Relaxed structures: Im-3m Li(100) on Pnma PtSi(100)

11 cells of Li(100) on 6 of PtSi(100), with [01-3] along [010]; the film is strained by −0.2% and −3.2% in the plane and +3.3% along its normal. The learned potential PET-MAD placed the film on the substrate, for up to three pairs of terminations. DFT then relaxed up to 6 Å on each side of the interface, with the rest of the substrate held and the rest of the film rigid, and the same atoms of each slab alone.

The interface (Li77Pt60Si60), relaxed in r2SCAN+rVV10:
197
Lattice="-10.8184 0 0 -3.6061 -11.8633 0 0 0 38.4" pbc="T T F"
Si -13.532 -11.353 7.037
Si -9.926 -11.353 7.037
Si -6.319 -11.353 7.037
Si -9.926 -5.421 7.037
Si -6.319 -5.421 7.037
Si -2.713 -5.421 7.037
Pt -11.729 -10.053 7.852
Pt -8.123 -10.053 7.852
Pt -4.517 -10.053 7.852
Pt -11.729 -4.121 7.852
Pt -8.123 -4.121 7.852
Pt -4.517 -4.121 7.852
Pt -9.924 -7.65 7.959
Pt -6.318 -7.65 7.959
Pt -2.712 -7.65 7.959
Pt -9.924 -1.719 7.959
Pt -6.318 -1.719 7.959
Pt -2.712 -1.719 7.959
Si -11.725 -6.392 8.801
Si -8.119 -6.392 8.801
Si -4.513 -6.392 8.801
Si -8.119 -0.46 8.801
Si -4.513 -0.46 8.801
Si -0.907 -0.46 8.801
Si -13.527 -9.396 9.633
Si -9.921 -9.396 9.633
Si -6.315 -9.396 9.633
Si -9.921 -3.464 9.633
Si -6.315 -3.464 9.633
Si -2.709 -3.464 9.633
Pt -11.726 -10.754 10.689
Pt -8.12 -10.754 10.689
Pt -4.513 -10.754 10.689
Pt -11.726 -4.822 10.689
Pt -8.12 -4.822 10.689
Pt -4.513 -4.822 10.689
Pt -9.924 -7.108 10.778
Pt -6.318 -7.108 10.778
Pt -2.712 -7.108 10.778
Pt -9.924 -1.177 10.778
Pt -6.318 -1.177 10.778
Pt -2.712 -1.177 10.778
Si -11.725 -8.455 11.653
Si -8.119 -8.455 11.653
Si -4.513 -8.455 11.653
Si -8.119 -2.524 11.653
Si -4.513 -2.524 11.653
Si -0.907 -2.524 11.653
Si -13.523 -11.373 12.519
Si -9.917 -11.373 12.519
Si -6.311 -11.373 12.519
Si -9.917 -5.441 12.519
Si -6.311 -5.441 12.519
Si -2.705 -5.441 12.519
Pt -11.72 -10.044 13.486
Pt -8.114 -10.044 13.486
Pt -4.508 -10.044 13.486
Pt -9.917 -7.751 13.543
Pt -6.311 -7.751 13.543
Pt -2.705 -7.751 13.543
Pt -11.72 -4.113 13.486
Pt -8.114 -4.113 13.486
Pt -4.508 -4.113 13.486
Pt -9.917 -1.819 13.543
Pt -6.311 -1.819 13.543
Pt -2.705 -1.819 13.543
Si -11.72 -6.422 14.509
Si -8.114 -6.422 14.509
Si -4.508 -6.422 14.509
Si -8.114 -0.491 14.509
Si -4.508 -0.491 14.509
Si -0.901 -0.491 14.509
Si -9.92 -9.353 15.346
Si -6.32 -9.351 15.346
Si -9.928 -3.44 15.339
Si -6.304 -3.433 15.342
Si -2.709 -3.438 15.347
Si -13.53 -9.338 15.353
Pt -11.731 -10.68 16.206
Pt -8.12 -10.681 16.221
Pt -4.518 -10.678 16.207
Pt -11.725 -4.76 16.247
Pt -8.116 -4.757 16.216
Pt -9.91 -7.057 16.348
Pt -6.302 -7.057 16.344
Pt -4.514 -4.758 16.253
Pt -9.925 -1.129 16.29
Pt -6.3 -1.123 16.309
Pt -2.707 -1.132 16.32
Pt -2.704 -7.038 16.369
Si -11.721 -8.356 17.349
Si -8.107 -2.455 17.322
Si -8.108 -8.369 17.369
Si -4.498 -8.366 17.363
Si -4.512 -2.453 17.365
Si -0.897 -2.455 17.361
Si -13.508 -11.451 18.138
Si -9.928 -11.434 18.161
Si -6.303 -11.432 18.163
Si -9.896 -5.523 18.193
Si -6.287 -5.519 18.19
Si -2.702 -5.462 18.236
Pt -11.741 -10.087 18.965
Pt -8.113 -10.11 18.99
Pt -4.479 -10.124 18.964
Pt -11.657 -4.163 19.04
Pt -8.084 -4.189 18.981
Pt -4.548 -4.143 19.063
Pt -9.866 -1.821 19.16
Pt -6.318 -1.809 19.203
Pt -2.696 -1.809 19.203
Pt -9.941 -7.745 19.301
Pt -6.254 -7.737 19.277
Pt -2.68 -7.718 19.285
Si -8.095 -6.416 20.143
Si -0.871 -0.465 20.112
Si -8.107 -0.426 20.088
Si -4.514 -0.444 20.121
Si -11.727 -6.324 20.233
Si -4.458 -6.321 20.209
Li -6.245 -10.55 20.805
Li -9.996 -10.439 20.784
Li -9.746 -4.596 20.824
Li -2.697 -4.025 20.766
Li -13.541 -10.523 20.858
Li -6.422 -4.551 20.889
Li -11.756 -8.708 21.137
Li -8.03 -8.717 21.114
Li -4.487 -8.664 21.079
Li -11.256 -2.589 21.201
Li -8.15 -2.588 21.24
Li -5.155 -2.395 21.505
Li -2.759 -1.34 21.829
Li -9.889 -7.172 22.05
Li -2.673 -7.14 22.001
Li -6.322 -7.006 22.087
Li -8.34 -11.234 22.624
Li -4.191 -5.096 22.568
Li -11.681 -4.938 22.595
Li -8.203 -0.038 22.666
Li -0.491 -0.334 22.896
Li -5.596 -9.798 23.462
Li -8.395 -5.29 23.644
Li -13.585 -9.826 23.901
Li -10.663 -9.61 24.088
Li -9.713 -2.561 24.095
Li -2.367 -3.199 24.199
Li -7.911 -8.508 24.258
Li -6.314 -1.265 24.32
Li -4.471 -7.317 24.403
Li -12.001 -6.796 24.437
Li -5.7 -4.126 24.417
Li -3.166 -0.214 24.629
Li -12.172 -11.852 26.213
Li -8.893 -10.774 26.213
Li -5.615 -9.696 26.213
Li -13.155 -8.617 26.213
Li -9.877 -7.539 26.213
Li -6.598 -6.46 26.213
Li -3.32 -5.382 26.213
Li -10.86 -4.303 26.213
Li -7.582 -3.225 26.213
Li -4.304 -2.146 26.213
Li -1.025 -1.068 26.213
Li -6.764 -11.848 27.951
Li -3.486 -10.77 27.951
Li -11.026 -9.691 27.951
Li -7.748 -8.613 27.951
Li -4.47 -7.534 27.951
Li -12.01 -6.456 27.951
Li -8.731 -5.377 27.951
Li -5.453 -4.299 27.951
Li -2.175 -3.22 27.951
Li -9.715 -2.142 27.951
Li -6.436 -1.063 27.951
Li -12.173 -11.842 29.699
Li -8.895 -10.763 29.699
Li -5.617 -9.685 29.699
Li -13.157 -8.606 29.699
Li -9.879 -7.528 29.699
Li -6.6 -6.449 29.699
Li -3.322 -5.371 29.699
Li -10.862 -4.292 29.699
Li -7.584 -3.214 29.699
Li -4.305 -2.135 29.699
Li -1.027 -1.057 29.699
Li -6.766 -11.84 31.599
Li -3.488 -10.761 31.599
Li -11.028 -9.682 31.599
Li -7.75 -8.604 31.599
Li -4.472 -7.526 31.599
Li -12.012 -6.447 31.599
Li -8.733 -5.369 31.599
Li -5.455 -4.29 31.599
Li -2.177 -3.212 31.599
Li -9.717 -2.133 31.599
Li -6.439 -1.055 31.599

The strained slab of Im-3m Li(100) alone (Li77), relaxed in r2SCAN+rVV10:
77
Lattice="-10.8184 0 0 -3.6061 -11.8633 0 0 0 24" pbc="T T F"
Li -6.77 -11.836 6.614
Li -3.492 -10.758 6.614
Li -11.032 -9.679 6.614
Li -7.753 -8.601 6.614
Li -4.475 -7.522 6.614
Li -12.015 -6.444 6.614
Li -8.737 -5.365 6.614
Li -5.458 -4.287 6.614
Li -2.18 -3.208 6.614
Li -9.72 -2.13 6.614
Li -6.442 -1.051 6.614
Li -12.177 -11.839 8.515
Li -8.898 -10.76 8.515
Li -5.62 -9.682 8.515
Li -13.16 -8.603 8.515
Li -9.882 -7.525 8.515
Li -6.604 -6.446 8.515
Li -3.325 -5.368 8.515
Li -10.865 -4.289 8.515
Li -7.587 -3.211 8.515
Li -4.309 -2.132 8.515
Li -1.03 -1.054 8.515
Li -6.767 -11.845 10.263
Li -3.488 -10.766 10.263
Li -11.028 -9.688 10.263
Li -7.75 -8.609 10.263
Li -4.472 -7.531 10.263
Li -12.012 -6.452 10.263
Li -8.734 -5.374 10.263
Li -5.455 -4.295 10.263
Li -2.177 -3.217 10.263
Li -9.717 -2.138 10.263
Li -6.439 -1.06 10.263
Li -12.175 -11.849 12
Li -8.896 -10.77 12
Li -5.618 -9.692 12
Li -13.158 -8.613 12
Li -9.88 -7.535 12
Li -6.601 -6.456 12
Li -3.323 -5.378 12
Li -10.863 -4.299 12
Li -7.585 -3.221 12
Li -4.307 -2.142 12
Li -1.028 -1.064 12
Li -6.767 -11.844 13.738
Li -3.489 -10.766 13.738
Li -11.029 -9.687 13.738
Li -7.751 -8.609 13.738
Li -4.473 -7.53 13.738
Li -12.013 -6.452 13.738
Li -8.735 -5.373 13.738
Li -5.456 -4.295 13.738
Li -2.178 -3.216 13.738
Li -9.718 -2.138 13.738
Li -6.44 -1.059 13.738
Li -12.176 -11.838 15.485
Li -8.898 -10.759 15.485
Li -5.62 -9.681 15.485
Li -13.16 -8.602 15.485
Li -9.882 -7.524 15.485
Li -6.603 -6.445 15.485
Li -3.325 -5.367 15.485
Li -10.865 -4.289 15.485
Li -7.587 -3.21 15.485
Li -4.309 -2.132 15.485
Li -1.03 -1.053 15.485
Li -6.77 -11.836 17.386
Li -3.491 -10.757 17.386
Li -11.031 -9.679 17.386
Li -7.753 -8.6 17.386
Li -4.475 -7.522 17.386
Li -12.015 -6.443 17.386
Li -8.737 -5.365 17.386
Li -5.458 -4.286 17.386
Li -2.18 -3.208 17.386
Li -9.72 -2.129 17.386
Li -6.442 -1.051 17.386
